Relaxed structures: P63/mcm Zr5Ge3(10-10) on P4/mmm CoPt(001)

1 cell of Zr5Ge3(10-10) on 6 of CoPt(001), with [0001] along [100]; the film is strained by −0.6% and −4.5% in the plane and +1.4% along its normal. The learned potential PET-MAD placed the film on the substrate, for up to three pairs of terminations. DFT then relaxed up to 6 Å on each side of the interface, with the rest of the substrate held and the rest of the film rigid, and the same atoms of each slab alone.

The interface (24 Co, 12 Ge, 24 Pt and 20 Zr atoms), relaxed in r2SCAN+rVV10:
80
Lattice="5.3438 0 0 0 8.0157 0 0 0 40.32" pbc="T T F"
Pt 1.336 1.336 6.61
Pt 4.008 1.336 6.61
Pt 1.336 4.008 6.61
Pt 4.008 4.008 6.61
Pt 1.336 6.68 6.61
Pt 4.008 6.68 6.61
Co 0 0 8.466
Co 2.672 0 8.466
Co 0 2.672 8.466
Co 2.672 2.672 8.466
Co 0 5.344 8.466
Co 2.672 5.344 8.466
Pt 1.336 1.336 10.321
Pt 4.008 1.336 10.321
Pt 1.336 4.008 10.321
Pt 4.008 4.008 10.321
Pt 1.336 6.68 10.321
Pt 4.008 6.68 10.321
Co 0 0 12.177
Co 2.672 0 12.177
Co 0 2.672 12.177
Co 2.672 2.672 12.177
Co 0 5.344 12.177
Co 2.672 5.344 12.177
Pt 1.336 1.336 14.032
Pt 4.008 1.336 14.032
Pt 1.336 4.008 14.032
Pt 4.008 4.008 14.032
Pt 1.336 6.68 14.032
Pt 4.008 6.68 14.032
Co -0.001 0.001 15.869
Co 2.671 0.001 15.869
Co 0.007 2.667 15.882
Co 2.663 2.667 15.882
Co 5.335 5.35 15.882
Co 2.679 5.35 15.882
Pt 1.334 1.319 17.719
Pt 4.006 1.328 17.741
Pt 1.333 4.018 17.739
Pt 4.005 4.002 17.738
Pt 1.334 6.691 17.741
Pt 4.006 6.7 17.718
Co 0.058 2.658 19.526
Co 2.607 2.655 19.528
Co 2.73 5.362 19.526
Co 5.278 5.365 19.529
Co 0 0.002 19.641
Co 2.673 0.001 19.642
Ge 4.01 1.531 21.232
Ge 1.338 6.49 21.233
Zr 0.005 4.01 21.771
Zr 2.677 4.011 21.771
Zr 1.338 1.112 21.934
Zr 4.01 6.909 21.936
Zr 4.011 1.929 23.994
Ge 1.34 3.054 24.011
Ge 4.012 4.966 24.011
Zr 1.339 6.09 23.995
Zr 1.339 1.009 25.803
Zr 4.011 7.009 25.804
Zr 0.004 4.009 26.334
Zr 2.676 4.011 26.335
Ge 4.01 1.551 26.724
Ge 1.339 6.467 26.727
Ge 1.338 2.461 28.322
Ge 4.01 5.557 28.322
Zr 0.004 0.001 28.714
Zr 2.676 0.002 28.714
Zr 4.01 2.99 29.274
Zr 1.339 5.03 29.274
Zr 1.339 2.06 31.038
Zr 4.011 5.956 31.038
Ge 4.01 0.899 31.083
Ge 1.339 7.118 31.084
Zr 4.012 2.98 32.929
Zr 1.339 5.038 32.927
Zr 2.679 0.004 33.439
Zr 0.002 8.013 33.439
Ge 1.339 2.458 33.779
Ge 4.008 5.56 33.775

The strained slab of P63/mcm Zr5Ge3(10-10) alone (12 Ge and 20 Zr atoms), relaxed in r2SCAN+rVV10:
32
Lattice="5.3438 0 0 0 8.0157 0 0 0 25.6" pbc="T T F"
Ge 4.015 1.574 6.521
Ge 1.343 6.434 6.523
Zr 0.008 4.003 6.931
Zr 2.679 4.005 6.929
Zr 1.343 0.993 7.429
Zr 4.015 7.015 7.43
Ge 1.344 3.078 9.248
Ge 4.015 4.93 9.248
Zr 4.016 2.006 9.291
Zr 1.343 6.002 9.292
Zr 1.343 1.008 11.058
Zr 4.015 6.999 11.058
Zr 0.008 4.003 11.608
Zr 2.68 4.005 11.61
Ge 4.014 1.545 11.999
Ge 1.342 6.462 12.002
Ge 1.342 2.455 13.597
Ge 4.013 5.551 13.597
Zr 0.007 8.011 13.989
Zr 2.68 8.012 13.989
Zr 4.013 2.984 14.549
Zr 1.342 5.025 14.549
Zr 1.343 2.055 16.313
Zr 4.014 5.951 16.312
Ge 4.013 0.894 16.358
Ge 1.343 7.112 16.359
Zr 4.016 2.974 18.203
Zr 1.342 5.032 18.201
Zr 0.005 8.008 18.714
Zr 2.682 8.014 18.713
Ge 4.012 5.554 19.049
Ge 1.342 2.452 19.053

The interface (24 Co, 12 Ge, 24 Pt and 20 Zr atoms), relaxed in r2SCAN+rVV10:
80
Lattice="5.3438 0 0 0 8.0157 0 0 0 40.32" pbc="T T F"
Co 0 0 6.5
Co 2.672 0 6.5
Co 0 2.672 6.5
Co 2.672 2.672 6.5
Co 0 5.344 6.5
Co 2.672 5.344 6.5
Pt 1.336 1.336 8.356
Pt 4.008 1.336 8.356
Pt 1.336 4.008 8.356
Pt 4.008 4.008 8.356
Pt 1.336 6.68 8.356
Pt 4.008 6.68 8.356
Co 0 0 10.212
Co 2.672 0 10.212
Co 0 2.672 10.212
Co 2.672 2.672 10.212
Co 0 5.344 10.212
Co 2.672 5.344 10.212
Pt 1.336 1.336 12.067
Pt 4.008 1.336 12.067
Pt 1.336 4.008 12.067
Pt 4.008 4.008 12.067
Pt 1.336 6.68 12.067
Pt 4.008 6.68 12.067
Co 0 0 13.923
Co 2.672 0 13.923
Co 0 2.672 13.923
Co 2.672 2.672 13.923
Co 0 5.344 13.923
Co 2.672 5.344 13.923
Pt 1.335 1.335 15.809
Pt 4.007 1.336 15.809
Pt 1.337 4.013 15.76
Pt 4.011 4.014 15.76
Pt 1.339 6.673 15.76
Pt 4.008 6.674 15.76
Co 0.001 2.756 17.63
Co 2.673 2.767 17.604
Co 0.001 7.92 17.604
Co 2.673 7.931 17.63
Co 2.677 5.328 17.673
Co 0.004 5.359 17.673
Pt 1.331 1.335 19.306
Pt 4.003 1.336 19.307
Pt 1.341 4.011 19.533
Pt 4.016 4.01 19.542
Pt 1.344 6.676 19.541
Pt 4.013 6.675 19.534
Zr 5.325 0.29 21.497
Zr 2.653 2.378 21.497
Zr 1.307 5.339 21.957
Zr 3.979 5.344 21.958
Ge 5.321 2.91 22.54
Ge 2.649 7.773 22.539
Ge 2.647 3.806 24.017
Ge 5.32 6.877 24.017
Zr 1.312 1.334 24.428
Zr 3.984 1.334 24.428
Zr 5.319 4.353 25.033
Zr 2.647 6.331 25.033
Ge 2.648 0.431 26.771
Ge 5.318 2.236 26.77
Zr 2.649 3.34 26.772
Zr 5.32 7.343 26.77
Zr 5.321 4.325 28.571
Zr 2.647 6.358 28.571
Zr 1.312 1.334 29.122
Zr 3.984 1.335 29.123
Ge 2.648 3.785 29.515
Ge 5.319 6.896 29.513
Ge 5.32 2.881 31.107
Ge 2.648 7.8 31.107
Zr 1.312 5.34 31.476
Zr 3.984 5.341 31.478
Zr 5.319 0.33 32.07
Zr 2.648 2.336 32.072
Zr 5.315 3.454 33.776
Ge 2.645 4.395 33.821
Ge 5.32 6.289 33.82
Zr 2.645 7.228 33.774

The strained slab of P63/mcm Zr5Ge3(10-10) alone (12 Ge and 20 Zr atoms), relaxed in r2SCAN+rVV10:
32
Lattice="5.3438 0 0 0 8.0157 0 0 0 25.6" pbc="T T F"
Zr 5.326 0.193 6.697
Zr 2.653 2.469 6.698
Zr 1.316 5.338 7.159
Zr 3.991 5.338 7.157
Ge 5.325 2.853 7.374
Ge 2.654 7.825 7.375
Ge 2.654 3.799 9.155
Ge 5.325 6.879 9.153
Zr 1.317 1.331 9.484
Zr 3.989 1.331 9.483
Zr 5.326 4.294 10.047
Zr 2.654 6.385 10.044
Ge 2.653 0.428 11.849
Ge 5.323 2.232 11.847
Zr 2.654 3.337 11.849
Zr 5.325 7.34 11.848
Zr 5.326 4.322 13.648
Zr 2.653 6.355 13.648
Zr 1.318 1.33 14.199
Zr 3.99 1.332 14.2
Ge 2.653 3.781 14.592
Ge 5.324 6.893 14.59
Ge 5.325 2.878 16.185
Ge 2.653 7.796 16.184
Zr 1.317 5.337 16.553
Zr 3.989 5.337 16.555
Zr 5.324 0.327 17.147
Zr 2.654 2.333 17.15
Zr 5.321 3.451 18.854
Ge 2.651 4.392 18.898
Ge 5.325 6.286 18.897
Zr 2.65 7.225 18.851

The interface (24 Co, 12 Ge, 24 Pt and 20 Zr atoms), relaxed in r2SCAN+rVV10:
80
Lattice="5.3438 0 0 0 8.0157 0 0 0 40.32" pbc="T T F"
Pt 1.336 1.336 6.641
Pt 4.008 1.336 6.641
Pt 1.336 4.008 6.641
Pt 4.008 4.008 6.641
Pt 1.336 6.68 6.641
Pt 4.008 6.68 6.641
Co 0 0 8.496
Co 2.672 0 8.496
Co 0 2.672 8.496
Co 2.672 2.672 8.496
Co 0 5.344 8.496
Co 2.672 5.344 8.496
Pt 1.336 1.336 10.352
Pt 4.008 1.336 10.352
Pt 1.336 4.008 10.352
Pt 4.008 4.008 10.352
Pt 1.336 6.68 10.352
Pt 4.008 6.68 10.352
Co 0 0 12.207
Co 2.672 0 12.207
Co 0 2.672 12.207
Co 2.672 2.672 12.207
Co 0 5.344 12.207
Co 2.672 5.344 12.207
Pt 1.336 1.336 14.063
Pt 4.008 1.336 14.063
Pt 1.336 4.008 14.063
Pt 4.008 4.008 14.063
Pt 1.336 6.68 14.063
Pt 4.008 6.68 14.063
Co 0.006 0.014 15.916
Co 2.68 0.011 15.904
Co 0.008 2.661 15.905
Co 2.678 2.658 15.916
Co 2.66 5.344 15.918
Co 5.332 5.344 15.918
Pt 1.311 3.978 17.735
Pt 3.983 6.71 17.735
Pt 1.375 1.325 17.782
Pt 4.047 1.347 17.782
Pt 3.999 3.998 17.775
Pt 1.327 6.69 17.776
Co 2.575 5.23 19.503
Co 5.247 5.458 19.503
Co 2.731 0.12 19.587
Co 0.059 2.553 19.587
Co 2.735 2.729 19.737
Co 0.063 7.959 19.738
Zr 0.558 4.231 21.535
Zr 3.23 6.458 21.535
Zr 1.759 1.33 21.875
Zr 4.431 1.344 21.875
Ge 3.18 3.793 22.281
Ge 0.508 6.897 22.281
Ge 0.449 2.853 23.98
Ge 3.121 7.837 23.98
Zr 1.805 5.343 24.313
Zr 4.476 5.347 24.312
Zr 0.448 0.309 24.892
Zr 3.12 2.366 24.893
Zr 0.459 3.339 26.676
Ge 3.131 4.443 26.677
Ge 0.457 6.247 26.676
Zr 3.131 7.351 26.678
Zr 0.46 0.321 28.477
Zr 3.13 2.354 28.477
Zr 1.795 5.345 29.028
Zr 4.467 5.347 29.029
Ge 0.458 2.892 29.419
Ge 3.13 7.796 29.421
Ge 3.13 3.795 31.013
Ge 0.458 6.893 31.013
Zr 1.794 1.336 31.382
Zr 4.466 1.336 31.384
Zr 0.458 4.341 31.976
Zr 3.131 6.348 31.978
Ge 3.128 0.391 33.727
Ge 0.459 2.284 33.726
Zr 3.127 3.224 33.68
Zr 0.454 7.466 33.682
